Relaxed structures: Pm-3m Ni3Ge(111) on P63/mmc WSe2(0001)

3 cells of Ni3Ge(111) on 7 of WSe2(0001), with [11-2] along [5-4-10]; the film is strained by +1.1% and +1.1% in the plane and −0.7% along its normal. The learned potential PET-MAD placed the film on the substrate, for up to three pairs of terminations. DFT then relaxed up to 6 Å on each side of the interface, with the rest of the substrate held and the rest of the film rigid, and the same atoms of each slab alone.

The interface (18 Ge, 54 Ni, 56 Se and 28 W atoms), relaxed in r2SCAN+rVV10:
156
Lattice="-1.6497 8.5719 0 -6.5986 -5.7146 0 0 0 50.4" pbc="T T F"
Se -6.592 -1.912 7.346
Se -3.293 -1.912 7.346
Se -4.942 0.946 7.346
Se -1.643 0.946 7.346
Se -6.592 3.803 7.346
Se -3.293 3.803 7.346
Se -1.643 6.66 7.346
W -6.595 -3.817 9.01
W -4.945 -0.959 9.01
W -1.646 -0.959 9.01
W -6.595 1.898 9.01
W -3.296 1.898 9.01
W -4.945 4.755 9.01
W -1.646 4.755 9.01
Se -6.595 -1.912 10.67
Se -3.296 -1.912 10.67
Se -4.945 0.945 10.67
Se -1.646 0.945 10.67
Se -6.595 3.803 10.67
Se -3.296 3.803 10.67
Se -1.646 6.66 10.67
Se -6.599 -3.81 13.986
Se -4.949 -0.952 13.986
Se -1.65 -0.952 13.986
Se -6.599 1.905 13.986
Se -3.299 1.905 13.986
Se -4.949 4.762 13.986
Se -1.65 4.762 13.986
W -6.599 -1.905 15.652
W -3.299 -1.905 15.652
W -4.949 0.952 15.652
W -1.65 0.952 15.652
W -6.599 3.81 15.652
W -3.299 3.81 15.652
W -1.65 6.667 15.652
Se -6.599 -3.81 17.319
Se -4.949 -0.952 17.319
Se -1.65 -0.952 17.319
Se -6.599 1.905 17.319
Se -3.299 1.905 17.319
Se -4.949 4.762 17.319
Se -1.65 4.762 17.319
Se -6.599 -1.905 20.528
Se -3.299 -1.905 20.528
Se -4.949 0.952 20.528
Se -1.65 0.952 20.528
Se -6.599 3.81 20.528
Se -3.299 3.81 20.528
Se -1.65 6.667 20.528
W -6.599 -3.81 22.194
W -4.949 -0.952 22.194
W -1.65 -0.952 22.194
W -6.599 1.905 22.194
W -3.299 1.905 22.194
W -4.949 4.762 22.194
W -1.65 4.762 22.194
Se -6.599 -1.905 23.86
Se -3.299 -1.905 23.86
Se -4.949 0.952 23.86
Se -1.65 0.952 23.86
Se -6.599 3.81 23.86
Se -3.299 3.81 23.86
Se -1.65 6.667 23.86
Se -6.615 -3.839 27.117
Se -4.974 -0.95 27.058
Se -1.655 -0.929 27.116
Se -6.653 1.912 27.114
Se -3.294 1.93 27.133
Se -4.971 4.725 27.133
Se -1.711 4.779 27.134
W -6.636 -1.92 28.73
W -3.307 -1.909 28.733
W -4.982 0.972 28.732
W -1.663 0.955 28.812
W -6.628 3.792 28.811
W -3.327 3.81 28.84
W -1.686 6.68 28.812
Se -4.976 -0.951 30.288
Se -6.591 -3.75 30.49
Se -1.745 -0.952 30.493
Se -6.591 1.847 30.491
Se -3.364 1.863 30.49
Se -1.617 4.75 30.486
Se -4.993 4.819 30.489
Ni -5.837 -3.367 32.845
Ni -2.467 -0.494 32.848
Ni -6.639 0.992 32.853
Ni -4.075 1.461 32.869
Ni -0.931 4.339 32.874
Ni -4.992 5.621 32.87
Ge -4.98 -0.957 32.998
Ni -1.671 1.923 33.028
Ni -5.796 3.308 33.027
Ni -2.531 6.189 33.024
Ge -0.03 -0.003 33.13
Ge -3.332 3.805 33.156
Ni -4.718 -2.397 34.916
Ge -2.263 -1.916 34.939
Ni -6.363 -0.466 34.916
Ni -3.867 -0.004 34.916
Ge -5.51 1.88 34.94
Ge -0.575 2.884 34.939
Ni -5.535 -4.721 34.986
Ni -1.442 0.449 34.984
Ni -3.072 2.348 35.024
Ni -4.726 4.31 35.022
Ni -2.203 4.764 35.023
Ni -1.37 7.122 34.985
Ge -4.437 -3.801 37.018
Ni -6.082 -1.905 36.952
Ni -3.61 -1.433 36.95
Ni -1.128 -0.964 36.971
Ni -5.255 0.472 36.952
Ge -2.789 0.938 37.018
Ni -0.318 1.427 36.971
Ni -6.903 2.387 36.97
Ni -4.445 2.854 36.992
Ni -1.953 3.321 36.99
Ni -3.601 5.246 36.991
Ge -1.118 5.711 37.019
Ni -5.805 -3.336 38.998
Ni -3.332 -2.863 39.001
Ge -4.98 -0.955 38.992
Ni -2.509 -0.479 39.001
Ge -0.031 -0.002 38.992
Ni -6.631 0.947 39.001
Ni -4.155 1.426 38.998
Ni -1.682 1.899 39.001
Ni -5.808 3.331 39.001
Ge -3.33 3.807 38.992
Ni -0.859 4.283 39.001
Ni -2.506 6.189 38.998
Ni -5.531 -4.757 41.002
Ni -4.705 -2.388 41
Ge -2.229 -1.908 41.008
Ni -6.368 -0.477 41.004
Ni -3.882 0.005 41.002
Ni -1.419 0.475 41.004
Ge -5.529 1.902 41.008
Ni -3.055 2.374 41
Ge -0.58 2.855 41.008
Ni -4.718 4.285 41.004
Ni -2.232 4.767 41.002
Ni -1.406 7.136 41
Ni -6.085 -1.91 42.974
Ni -3.599 -1.435 42.97
Ni -1.137 -0.957 42.974
Ni -5.257 0.48 42.975
Ni -0.308 1.433 42.975
Ni -6.898 2.375 42.97
Ni -4.436 2.853 42.974
Ni -1.949 3.327 42.97
Ni -3.607 5.242 42.975
Ge -4.435 -3.811 43.074
Ge -2.785 0.951 43.074
Ge -1.136 5.713 43.074

The strained slab of Pm-3m Ni3Ge(111) alone (18 Ge and 54 Ni atoms), relaxed in r2SCAN+rVV10:
72
Lattice="-1.6497 8.5719 0 -6.5986 -5.7146 0 0 0 24" pbc="T T F"
Ge -4.972 -0.955 6.887
Ge -0.023 -0.003 6.887
Ge -3.323 3.807 6.887
Ni -5.808 -3.332 7.001
Ni -3.329 -2.859 7.005
Ni -2.503 -0.476 7.004
Ni -6.628 0.951 7.005
Ni -4.158 1.43 7.001
Ni -1.679 1.903 7.005
Ni -5.803 3.334 7.004
Ni -0.854 4.286 7.004
Ni -2.509 6.192 7.001
Ni -5.53 -4.763 8.977
Ni -4.705 -2.381 8.978
Ge -2.23 -1.905 8.968
Ni -6.347 -0.479 8.977
Ni -3.88 -0.001 8.977
Ni -1.398 0.473 8.977
Ge -5.529 1.904 8.968
Ni -3.055 2.381 8.978
Ge -0.581 2.857 8.968
Ni -4.697 4.283 8.977
Ni -2.231 4.761 8.977
Ni -1.406 7.143 8.978
Ge -4.428 -3.811 10.99
Ni -6.081 -1.907 10.988
Ni -3.604 -1.43 10.989
Ni -1.132 -0.954 10.988
Ni -5.253 0.479 10.988
Ge -2.778 0.951 10.99
Ni -0.304 1.431 10.988
Ni -6.904 2.38 10.989
Ni -4.431 2.855 10.988
Ni -1.955 3.332 10.989
Ni -3.604 5.241 10.988
Ge -1.129 5.714 10.99
Ni -5.804 -3.333 13.005
Ni -3.33 -2.86 13.007
Ge -4.979 -0.952 12.999
Ni -2.508 -0.476 13.007
Ge -0.03 0 12.999
Ni -6.63 0.95 13.007
Ni -4.154 1.429 13.005
Ni -1.681 1.902 13.007
Ni -5.807 3.334 13.007
Ge -3.329 3.81 12.999
Ni -0.858 4.286 13.007
Ni -2.504 6.191 13.005
Ni -5.53 -4.754 15.008
Ni -4.704 -2.385 15.007
Ge -2.228 -1.905 15.014
Ni -6.367 -0.474 15.011
Ni -3.881 0.008 15.008
Ni -1.418 0.478 15.011
Ge -5.527 1.905 15.014
Ni -3.054 2.377 15.007
Ge -0.579 2.857 15.014
Ni -4.717 4.288 15.011
Ni -2.231 4.77 15.008
Ni -1.404 7.139 15.007
Ni -6.084 -1.907 16.98
Ni -3.598 -1.432 16.977
Ni -1.135 -0.954 16.98
Ni -5.256 0.483 16.982
Ni -0.307 1.435 16.982
Ni -6.897 2.378 16.977
Ni -4.435 2.856 16.98
Ni -1.948 3.33 16.977
Ni -3.606 5.245 16.982
Ge -4.434 -3.808 17.081
Ge -2.784 0.954 17.081
Ge -1.135 5.716 17.081
